Relaxed crystal structures

Mg2Al2O5 (R-3m), relaxed in r2SCAN:
{"group": "R-3m", "cell": {"a": 2.992, "c": 36.984}, "sites": [["Mg", "6c", 0, 0, 0.3005], ["Al", "6c", 0, 0, 0.4423], ["O", "3a", 0, 0, 0], ["O", "6c", 0, 0, 0.1247], ["O", "6c", 0, 0, 0.3966]]}

Mg2Al2O5 (C2/m), relaxed in r2SCAN:
{"group": "C2/m", "cell": {"a": 20.43, "b": 2.929, "c": 5.721, "beta": 97.89}, "sites": [["Al", "4i", 0.0497, 0.5, 0.7749], ["Al", "4i", 0.0907, 0, 0.2943], ["Mg", "4i", 0.1963, 0.5, 0.0868], ["Mg", "4i", 0.1945, 0.5, 0.6042], ["O", "4i", 0.0021, 0, 0.7523], ["O", "4i", 0.0937, 0.5, 0.069], ["O", "4i", 0.0927, 0.5, 0.5217], ["O", "4i", 0.2026, 0, 0.8436], ["O", "4i", 0.1874, 0, 0.3448]]}

Mg2Al2O5 (C2/m), relaxed in r2SCAN:
{"group": "I2/m", "cell": {"a": 5.775, "b": 28.568, "c": 8.161, "beta": 89.81}, "sites": [["Al", "2a", 0, 0, 0], ["Al", "2d", 0.5, 0, 0], ["Mg", "4i", 0.2497, 0, 0.37], ["O", "4i", 0.971, 0, 0.2352], ["O", "4i", 0.5286, 0, 0.2352], ["Al", "8j", 0.7499, 0.0497, 0.2479], ["O", "8j", 0.25, 0.0447, 0.9877], ["O", "8j", 0.2509, 0.0549, 0.5121], ["Al", "4h", 0, 0.0977, 0.5], ["Al", "4g", 0.5, 0.0977, 0.5], ["Mg", "8j", 0.2478, 0.1009, 0.1301], ["O", "8j", 0.9722, 0.0985, 0.2686], ["O", "8j", 0.5275, 0.0988, 0.2667], ["Al", "8j", 0.7489, 0.1489, 0.2454], ["O", "8j", 0.234, 0.1528, 0.9787], ["O", "8j", 0.2474, 0.146, 0.5172], ["Al", "4g", 0, 0.1967, 0], ["Mg", "4h", 0.5, 0.1964, 0], ["Mg", "4h", 0, 0.1979, 0.5], ["Mg", "4g", 0.5, 0.1974, 0.5], ["O", "8j", 0.9877, 0.1989, 0.2413], ["O", "8j", 0.5207, 0.1979, 0.2522], ["Mg", "4e", 0.25, 0.25, 0.25], ["Mg", "4f", 0.75, 0.25, 0.25], ["O", "8j", 0.241, 0.2484, 0.0051]]}

Mg2Al2O5 (C2/m), relaxed in r2SCAN:
{"group": "I2/m", "cell": {"a": 5.804, "b": 5.746, "c": 40.531, "beta": 90.35}, "sites": [["Al", "2a", 0, 0, 0], ["Al", "2d", 0.5, 0, 0], ["O", "8j", 0.2502, 0.2215, 0.0022], ["Mg", "4i", 0.7516, 0.5, 0.0251], ["Al", "8j", 0.2519, 0.2502, 0.0493], ["O", "4i", 0.033, 0.5, 0.0518], ["O", "4i", 0.4727, 0.5, 0.0519], ["O", "4i", 0.0318, 0, 0.0468], ["O", "4i", 0.4717, 0, 0.0468], ["Mg", "4i", 0.7525, 0, 0.073], ["Al", "4i", 0.009, 0.5, 0.0991], ["Al", "4i", 0.5008, 0.5, 0.0989], ["O", "8j", 0.757, 0.2793, 0.1001], ["O", "8j", 0.2543, 0.2775, 0.0964], ["Mg", "4i", 0.2562, 0, 0.1243], ["Al", "8j", 0.7556, 0.2465, 0.1457], ["O", "4i", 0.9757, 0, 0.1516], ["O", "4i", 0.5467, 0, 0.1481], ["O", "4i", 0.9699, 0.5, 0.1461], ["O", "4i", 0.5393, 0.5, 0.1458], ["Al", "4i", 0.0116, 0, 0.1973], ["Mg", "4i", 0.4949, 0, 0.1969], ["Mg", "4i", 0.0073, 0.5, 0.1954], ["Mg", "4i", 0.4782, 0.5, 0.1931], ["O", "8j", 0.2391, 0.2393, 0.2002], ["O", "8j", 0.7591, 0.2442, 0.1967], ["Mg", "4e", 0.25, 0.25, 0.25], ["Mg", "4f", 0.75, 0.25, 0.25], ["O", "4i", -0.0035, 0, 0.2468], ["O", "4i", 0.5044, 0, 0.2498]]}

Mg2Al2O5 (Cm), relaxed in r2SCAN:
{"group": "Cm", "cell": {"a": 9.972, "b": 5.781, "c": 23.417, "beta": 94.18}, "sites": [["Al", "2a", 0, 0, 0], ["Mg", "2a", 0.3377, 0, 0.0255], ["Mg", "2a", 0.6622, 0, 0.9746], ["O", "2a", 0.6757, 0, 0.057], ["O", "2a", 0.3239, 0, 0.9418], ["O", "2a", 0.1566, 0, 0.0518], ["O", "2a", 0.8426, 0, 0.9464], ["O", "4b", 0.4344, 0.2785, 0.0516], ["O", "4b", 0.5654, 0.2779, 0.9465], ["Al", "2a", 0.8499, 0, 0.0993], ["Al", "2a", 0.1496, 0, 0.9002], ["Al", "4b", 0.5996, 0.25, 0.0994], ["Al", "4b", 0.4002, 0.2506, 0.9002], ["O", "2a", 0.0237, 0, 0.1412], ["O", "2a", 0.9759, 0, 0.8571], ["O", "2a", 0.5419, 0, 0.1453], ["O", "2a", 0.4569, 0, 0.8531], ["O", "4b", 0.2652, 0.2783, 0.1454], ["O", "4b", 0.7348, 0.2786, 0.853], ["Al", "2a", 0.6999, 0, 0.1986], ["Al", "2a", 0.3003, 0, 0.8016], ["Mg", "2a", 0.3609, 0, 0.1725], ["Mg", "2a", 0.6384, 0, 0.8286], ["Mg", "2a", 0.0397, 0, 0.2262], ["Mg", "2a", 0.9619, 0, 0.7727], ["O", "2a", 0.372, 0, 0.2551], ["O", "2a", 0.6243, 0, 0.7446], ["O", "2a", 0.8569, 0, 0.251], ["O", "2a", 0.1452, 0, 0.7482], ["O", "4b", 0.1354, 0.2797, 0.2499], ["O", "4b", 0.8646, 0.2812, 0.7482], ["Al", "2a", 0.5447, 0, 0.2951], ["Al", "2a", 0.4542, 0, 0.7035], ["Al", "4b", 0.3037, 0.2543, 0.2981], ["Al", "4b", 0.6987, 0.2444, 0.7037], ["O", "2a", 0.7143, 0, 0.3404], ["O", "2a", 0.2759, 0, 0.6558], ["O", "2a", 0.2374, 0, 0.3457], ["O", "2a", 0.7655, 0, 0.6563], ["O", "4b", 0.9653, 0.2832, 0.3439], ["O", "4b", 0.0315, 0.2663, 0.6561], ["Al", "2a", 0.3952, 0, 0.3978], ["Mg", "4b", 0.6386, 0.2634, 0.3939], ["O", "2a", 0.0794, 0, 0.4499], ["O", "2a", 0.5665, 0, 0.4441], ["O", "4b", 0.3233, 0.2295, 0.446], ["Mg", "2a", 0.7535, 0, 0.4907], ["Mg", "2a", 0.2485, 0, 0.4992], ["Mg", "4b", 0.4973, 0.2561, 0.4953], ["O", "2a", 0.4245, 0, 0.552], ["O", "2a", 0.924, 0, 0.5512], ["O", "4b", 0.1755, 0.2506, 0.5513], ["Mg", "2a", 0.0966, 0, 0.6014], ["Mg", "2a", 0.6001, 0, 0.5979], ["Mg", "4b", 0.3516, 0.2558, 0.6014]]}

Mg2Al2O5 (P-1), relaxed in r2SCAN:
{"group": "P-1", "cell": {"a": 5.76, "b": 8.148, "c": 7.523, "alpha": 105.52, "beta": 101.02, "gamma": 90.46}, "sites": [["Mg", "1a", 0, 0, 0], ["Mg", "1d", 0.5, 0, 0], ["Al", "2i", 0.2471, 0.6227, -0.0017], ["O", "2i", 0.9851, 0.7459, 0.0019], ["O", "2i", 0.5166, 0.7482, 0.0028], ["Al", "2i", 0.8023, 0.7892, 0.1995], ["Al", "2i", 0.3007, 0.3103, 0.2011], ["O", "2i", 0.2965, 0.5393, 0.1984], ["O", "2i", 0.8035, 0.5619, 0.1999], ["O", "2i", 0.2898, 0.076, 0.2051], ["O", "2i", 0.8137, 0.0237, 0.2062], ["Al", "2i", 0.0967, 0.1018, 0.3914], ["Mg", "2i", 0.599, 0.1033, 0.4034], ["Mg", "2i", 0.1038, 0.5978, 0.4038], ["Mg", "2i", 0.5972, 0.5961, 0.3886], ["O", "2i", 0.1104, 0.3407, 0.3955], ["O", "2i", 0.0778, 0.856, 0.4092], ["O", "2i", 0.5791, 0.3492, 0.396], ["O", "2i", 0.6351, 0.8543, 0.4108]]}

Mg2Al2O5 (Imma), relaxed in r2SCAN:
{"group": "Imma", "cell": {"a": 5.76, "b": 5.811, "c": 40.265}, "sites": [["Al", "4a", 0, 0, 0], ["O", "8i", 0.2224, 0.25, 0.0019], ["Mg", "4e", 0.5, 0.75, 0.0262], ["Al", "8i", 0.2491, 0.25, 0.0491], ["O", "8h", 0.5, 0.0352, 0.0525], ["O", "8h", 0, 0.0307, 0.0467], ["Mg", "4e", 0, 0.75, 0.0735], ["Al", "8h", 0.5, -0.0025, 0.0994], ["O", "8i", 0.2823, 0.75, 0.0988], ["O", "8i", 0.2631, 0.25, 0.0974], ["Al", "4e", 0, 0.25, 0.1237], ["Al", "8i", 0.2504, 0.75, 0.1459], ["O", "8h", 0, 0.9762, 0.1443], ["O", "8h", 0.5, 0.967, 0.1445], ["Mg", "8h", 0, 0.0113, 0.1971], ["Mg", "8h", 0.5, 0.0154, 0.195], ["O", "8i", 0.2483, 0.25, 0.1996], ["O", "8i", 0.2478, 0.75, 0.1929], ["Mg", "4c", 0.25, 0.25, 0.25], ["Mg", "4d", 0.25, 0.75, 0.25], ["O", "8h", 0, -0.008, 0.2501]]}

Mg2Al2O5 (Cmcm), relaxed in r2SCAN:
{"group": "Cmcm", "cell": {"a": 5.762, "b": 40.223, "c": 5.812}, "sites": [["Al", "4a", 0, 0, 0], ["O", "8g", 0.2224, 0.0019, 0.25], ["Mg", "4c", 0.5, 0.0262, 0.75], ["Al", "8g", 0.249, 0.0492, 0.25], ["O", "8f", 0.5, 0.0525, 0.0353], ["O", "8f", 0, 0.0468, 0.0307], ["Mg", "4c", 0, 0.0736, 0.75], ["Al", "8f", 0.5, 0.0994, 0.9974], ["O", "8g", 0.2824, 0.0989, 0.75], ["O", "8g", 0.2631, 0.0975, 0.25], ["Al", "4c", 0, 0.1238, 0.25], ["Al", "8g", 0.2503, 0.146, 0.75], ["O", "8f", 0, 0.1443, 0.9757], ["O", "8f", 0.5, 0.1446, 0.9667], ["Mg", "8f", 0, 0.1971, 0.0121], ["Mg", "8f", 0.5, 0.195, 0.0164], ["O", "8g", 0.2482, 0.1992, 0.25], ["O", "8g", 0.2478, 0.1932, 0.75], ["Mg", "8g", 0.2497, 0.2499, 0.25], ["O", "8f", 0, 0.2502, -0.0003]]}

Mg2Al2O5 (Pbam), relaxed in r2SCAN:
{"group": "Pbam", "cell": {"a": 9.387, "b": 12.128, "c": 2.803}, "sites": [["Al", "2a", 0, 0, 0], ["Al", "2d", 0, 0.5, 0.5], ["Mg", "4g", 0.9735, 0.2833, 0], ["Al", "4h", 0.2245, 0.1135, 0.5], ["Mg", "4g", 0.2464, 0.3655, 0], ["O", "4h", 0.8675, 0.0327, 0.5], ["O", "4g", 0.3634, 0.0534, 0], ["O", "4h", 0.5865, 0.1334, 0.5], ["O", "4g", 0.097, 0.1411, 0], ["O", "4h", 0.823, 0.2551, 0.5]]}

Mg2Al2O5 (P2/m), relaxed in r2SCAN:
{"group": "P2/m", "cell": {"a": 5.807, "b": 5.751, "c": 20.455, "beta": 98.44}, "sites": [["Al", "1a", 0, 0, 0], ["Al", "1d", 0.5, 0, 0], ["O", "4o", 0.2523, 0.2214, 0.0044], ["Mg", "2n", 0.7763, 0.5, 0.0503], ["Al", "4o", 0.3009, 0.2503, 0.0986], ["O", "2n", 0.0844, 0.5, 0.1035], ["O", "2n", 0.5239, 0.5, 0.1038], ["O", "2m", 0.0784, 0, 0.0937], ["O", "2m", 0.5181, 0, 0.0937], ["Mg", "2m", 0.8249, 0, 0.1462], ["Al", "2n", 0.107, 0.5, 0.1981], ["Al", "2n", 0.5986, 0.5, 0.1982], ["O", "4o", 0.8558, 0.2798, 0.2004], ["O", "4o", 0.3499, 0.2778, 0.193], ["Mg", "2m", 0.3793, 0, 0.2486], ["Al", "4o", 0.9005, 0.2467, 0.2916], ["O", "2m", 0.126, 0, 0.3029], ["O", "2m", 0.694, 0, 0.2958], ["O", "2n", 0.1154, 0.5, 0.2922], ["O", "2n", 0.6852, 0.5, 0.2928], ["Al", "2m", 0.2076, 0, 0.3949], ["Mg", "2m", 0.69, 0, 0.3924], ["Mg", "2n", 0.2057, 0.5, 0.3898], ["Mg", "2n", 0.6775, 0.5, 0.3896], ["O", "4o", 0.439, 0.2365, 0.4006], ["O", "4o", 0.9575, 0.2421, 0.3936], ["Mg", "2l", 0.5, 0.2527, 0.5], ["Mg", "2k", 0, 0.255, 0.5], ["O", "2m", 0.2408, 0, 0.4935], ["O", "2n", 0.2498, 0.5, 0.5035]]}

Mg2Al2O5 (Amm2), relaxed in r2SCAN:
{"group": "Amm2", "cell": {"a": 5.749, "b": 40.468, "c": 5.807}, "sites": [["Al", "4d", 0, 0.25, 0], ["O", "8f", 0.2214, 0.2478, 0.25], ["Mg", "4e", 0.5, 0.2248, 0.7505], ["Al", "8f", 0.2504, 0.2007, 0.25], ["O", "4e", 0.5, 0.1982, 0.0308], ["O", "4e", 0.5, 0.1981, 0.4702], ["O", "4d", 0, 0.2031, 0.03], ["O", "4d", 0, 0.2031, 0.4697], ["Mg", "4d", 0, 0.1769, 0.7495], ["Al", "4e", 0.5, 0.1509, 0.0047], ["Al", "4e", 0.5, 0.151, 0.4963], ["O", "8f", 0.2799, 0.1498, 0.7517], ["O", "8f", 0.2778, 0.1535, 0.2504], ["Mg", "4d", 0, 0.1258, 0.2528], ["Al", "8f", 0.2469, 0.1042, 0.7496], ["O", "4d", 0, 0.0991, 0.9698], ["O", "4d", 0, 0.1018, 0.5413], ["O", "4e", 0.5, 0.1039, 0.9642], ["O", "4e", 0.5, 0.1036, 0.5338], ["Al", "4d", 0, 0.0537, 0.0054], ["Mg", "4d", 0, 0.0529, 0.4892], ["Mg", "4e", 0.5, 0.0546, 0.0029], ["Mg", "4e", 0.5, 0.0554, 0.4743], ["O", "8f", 0.2358, 0.0498, 0.2304], ["O", "8f", 0.2411, 0.0532, 0.7566], ["Mg", "4c", 0.2512, 0, 0.2427], ["Mg", "4c", 0.2537, 0, 0.7428], ["O", "2a", 0, 0, 0.9879], ["O", "2a", 0, 0, 0.4988], ["O", "2b", 0.5, 0, 0.9899], ["O", "2b", 0.5, 0, 0.4936]]}

Mg2Al2O5 (P-1), relaxed in r2SCAN:
{"group": "P-1", "cell": {"a": 5.828, "b": 5.729, "c": 10.284, "alpha": 81.9, "beta": 82.41, "gamma": 89.99}, "sites": [["Al", "1a", 0, 0, 0], ["Al", "1d", 0.5, 0, 0], ["O", "2i", 0.2498, 0.2226, 0.9935], ["O", "2i", 0.2491, 0.7787, 0.9946], ["Mg", "2i", 0.2277, 0.4711, 0.1061], ["Al", "2i", 0.7055, 0.207, 0.1884], ["Al", "2i", 0.7043, 0.7004, 0.1904], ["O", "2i", 0.9206, 0.4484, 0.2125], ["O", "2i", 0.4951, 0.4504, 0.1991], ["O", "2i", 0.9187, 0.9536, 0.1899], ["O", "2i", 0.4893, 0.9538, 0.1904], ["Al", "2i", 0.912, 0.3977, 0.3952], ["Mg", "2i", 0.3974, 0.3996, 0.3947], ["Mg", "2i", 0.9142, 0.905, 0.3859], ["Mg", "2i", 0.3874, 0.9092, 0.3845], ["O", "2i", 0.1386, 0.1624, 0.4055], ["O", "2i", 0.1406, 0.6363, 0.4158], ["O", "2i", 0.6615, 0.1584, 0.3957], ["O", "2i", 0.6612, 0.6462, 0.3912]]}

Mg2Al2O5 (C2/m), relaxed in r2SCAN:
{"group": "C2/m", "cell": {"a": 9.973, "b": 5.743, "c": 23.571, "beta": 81.7}, "sites": [["Al", "2a", 0, 0, 0], ["Al", "4i", 0.317, 0, 0.026], ["O", "4i", 0.6585, 0, 0.0505], ["O", "4i", 0.138, 0, 0.0472], ["O", "8j", 0.3961, 0.2663, 0.0494], ["Al", "4i", 0.7949, 0, 0.0981], ["Mg", "8j", 0.5498, 0.243, 0.0976], ["O", "4i", 0.9436, 0, 0.1465], ["O", "4i", 0.463, 0, 0.1542], ["O", "8j", 0.1971, 0.2742, 0.1509], ["Al", "4i", 0.6011, 0, 0.2003], ["Mg", "4i", 0.1009, 0, 0.2003], ["Mg", "8j", 0.3511, 0.2501, 0.2003], ["O", "4i", 0.2587, 0, 0.2543], ["O", "4i", 0.7391, 0, 0.2464], ["O", "8j", 0.0051, 0.2741, 0.2497], ["Al", "4i", 0.4072, 0, 0.3024], ["Mg", "8j", 0.1525, 0.2566, 0.303], ["O", "4i", 0.5439, 0, 0.3495], ["O", "4i", 0.0638, 0, 0.3538], ["O", "8j", 0.8062, 0.2661, 0.3516], ["Al", "4i", 0.2025, 0, 0.4007], ["Al", "4i", 0.8847, 0, 0.3762], ["Al", "4i", 0.5201, 0, 0.4254], ["O", "4i", 0.8604, 0, 0.453], ["O", "4i", 0.3411, 0, 0.4481], ["O", "8j", 0.5987, 0.2653, 0.45], ["Al", "2c", 0, 0, 0.5], ["Mg", "4f", 0.25, 0.25, 0.5]]}

Mg2Al2O5 (P-1), relaxed in r2SCAN:
{"group": "P-1", "cell": {"a": 5.686, "b": 5.86, "c": 10.41, "alpha": 97.86, "beta": 97.47, "gamma": 90.1}, "sites": [["Mg", "2i", 0.0922, 0.3491, 0.3917], ["Mg", "2i", 0.291, 0.5423, 0.1724], ["Mg", "2i", 0.3953, 0.6491, 0.6074], ["Mg", "2i", 0.3997, 0.152, 0.6098], ["Al", "2i", 0.0913, 0.8484, 0.3945], ["Al", "2i", 0.223, 0.7287, 0.8941], ["Al", "2i", 0.2266, 0.2173, 0.8934], ["Al", "2i", 0.294, 0.0468, 0.1804], ["O", "2i", 0.0576, 0.8186, 0.2082], ["O", "2i", 0.0654, 0.2804, 0.1959], ["O", "2i", 0.1404, 0.3848, 0.5965], ["O", "2i", 0.1408, 0.9056, 0.5819], ["O", "2i", 0.2413, 0.4932, 0.9788], ["O", "2i", 0.2449, 0.9984, 0.9966], ["O", "2i", 0.3365, 0.0861, 0.3878], ["O", "2i", 0.3399, 0.6122, 0.3996], ["O", "2i", 0.4675, 0.7179, 0.8025], ["O", "2i", 0.4751, 0.1837, 0.8066]]}
